Relaxed structures: CdSe/Hg0.1875Mg0.8125Se on Zn0.125Cd0.875Se(001)

Each layer is strained to the substrate's lattice, and an alloy is one quasirandom cell.

Bulk Hg0.1875Mg0.8125Se, strained in its (001) plane (3 Hg, 13 Mg and 16 Se atoms), relaxed in r2SCAN+rVV10:
32
Lattice="8.5659 0 0 0 8.5659 0 0 0 11.6834" pbc="T T T"
Hg 0.001 0.002 0.734
Mg 4.28 0.001 0.702
Mg 0 4.282 0.745
Mg 4.283 4.282 0.742
Se 2.218 0.001 2.238
Se 2.145 4.283 2.175
Se 6.421 4.281 2.176
Se 6.345 8.56 2.234
Mg 2.17 2.166 3.636
Mg 6.397 2.157 3.628
Mg 2.168 6.403 3.636
Mg 6.395 6.401 3.637
Se -0.001 2.131 5.001
Se 0 6.419 5.002
Se 4.285 2.148 5.107
Se 4.281 6.418 5.108
Mg 4.283 0.001 6.536
Mg 4.284 4.284 6.54
Hg 0.004 4.273 6.596
Hg 0.008 8.556 6.609
Se 6.344 0.007 8.087
Se 2.226 4.276 8.082
Se 6.344 4.306 8.076
Se 2.227 8.56 8.098
Mg 2.162 2.144 9.524
Mg 6.397 2.166 9.489
Mg 2.164 6.411 9.519
Mg 6.399 6.439 9.523
Se 8.556 2.213 10.894
Se -0.001 6.352 10.9
Se 4.288 2.15 10.976
Se 4.281 6.416 10.983

A superlattice of the two layers (24 Cd, 4 Hg, 20 Mg and 48 Se atoms), relaxed in r2SCAN:
96
Lattice="8.5659 0 0 0 8.5659 0 0 0 36.1189" pbc="T T T"
Cd 0 0.001 0.741
Cd 4.283 0 0.743
Cd 0 4.284 0.746
Cd 4.283 4.283 0.759
Se 2.14 -0.001 2.298
Se 6.426 -0.001 2.298
Se 2.136 4.282 2.306
Se 6.429 4.282 2.306
Cd 2.14 2.139 3.861
Cd 6.426 2.139 3.861
Cd 2.14 6.425 3.861
Cd 6.426 6.426 3.861
Se 0 2.14 5.417
Se 4.283 2.14 5.414
Se 0 6.424 5.417
Se 4.283 6.424 5.414
Cd 4.283 -0.001 6.972
Cd 0 4.282 6.975
Cd 4.283 4.282 6.972
Cd 0 8.565 6.975
Se 2.142 -0.001 8.528
Se 6.424 -0.001 8.528
Se 2.142 4.282 8.53
Se 6.424 4.282 8.53
Cd 2.14 2.14 10.086
Cd 6.425 2.14 10.086
Cd 2.141 6.425 10.086
Cd 6.425 6.425 10.086
Se 0 2.139 11.644
Se 4.283 2.136 11.64
Se 0 6.426 11.644
Se 4.283 6.429 11.64
Cd 0 0 13.205
Cd 4.283 0 13.205
Cd 0 4.283 13.197
Cd 4.283 4.283 13.186
Se 2.147 4.283 14.745
Se 6.419 4.283 14.745
Se 2.141 -0.001 14.764
Se 6.424 0 14.764
Cd 2.154 2.148 16.31
Cd 6.411 2.148 16.309
Cd 2.154 6.417 16.31
Cd 6.412 6.418 16.31
Se 4.283 2.146 17.889
Se 0 2.215 17.851
Se 0 6.352 17.852
Se 4.283 6.419 17.89
Mg 4.282 0 19.294
Mg 4.283 4.283 19.316
Hg 0.001 0.001 19.352
Mg 0 4.283 19.365
Se 2.235 0.001 20.839
Se 6.331 -0.001 20.838
Se 2.158 4.283 20.774
Se 6.407 4.283 20.775
Mg 2.178 2.158 22.23
Mg 6.387 2.156 22.228
Mg 2.177 6.41 22.229
Mg 6.386 6.409 22.23
Se -0.001 2.136 23.583
Se 0 6.423 23.582
Se 4.283 2.149 23.713
Se 4.281 6.417 23.712
Mg 4.283 0 25.134
Mg 4.283 4.283 25.142
Hg 0.002 4.277 25.182
Hg 0.005 8.56 25.191
Se 2.225 -0.001 26.681
Se 6.344 0.002 26.677
Se 2.224 4.282 26.671
Se 6.343 4.288 26.67
Mg 2.163 2.144 28.095
Mg 6.401 2.149 28.087
Mg 2.164 6.42 28.093
Mg 6.402 6.427 28.094
Se 8.564 2.216 29.468
Se 0 6.35 29.47
Se 4.284 2.145 29.556
Se 4.283 6.42 29.558
Hg 0.001 0.002 30.988
Mg 4.283 0.001 30.972
Mg -0.001 4.282 30.999
Mg 4.284 4.282 30.996
Se 2.141 4.283 32.428
Se 6.425 4.282 32.429
Se 2.215 0.001 32.492
Se 6.351 8.565 32.492
Mg 2.143 2.16 33.887
Mg 6.423 2.157 33.885
Mg 2.143 6.407 33.885
Mg 6.422 6.407 33.886
Se 0 2.144 35.294
Se 4.283 2.15 35.306
Se 0 6.422 35.294
Se 4.282 6.416 35.306
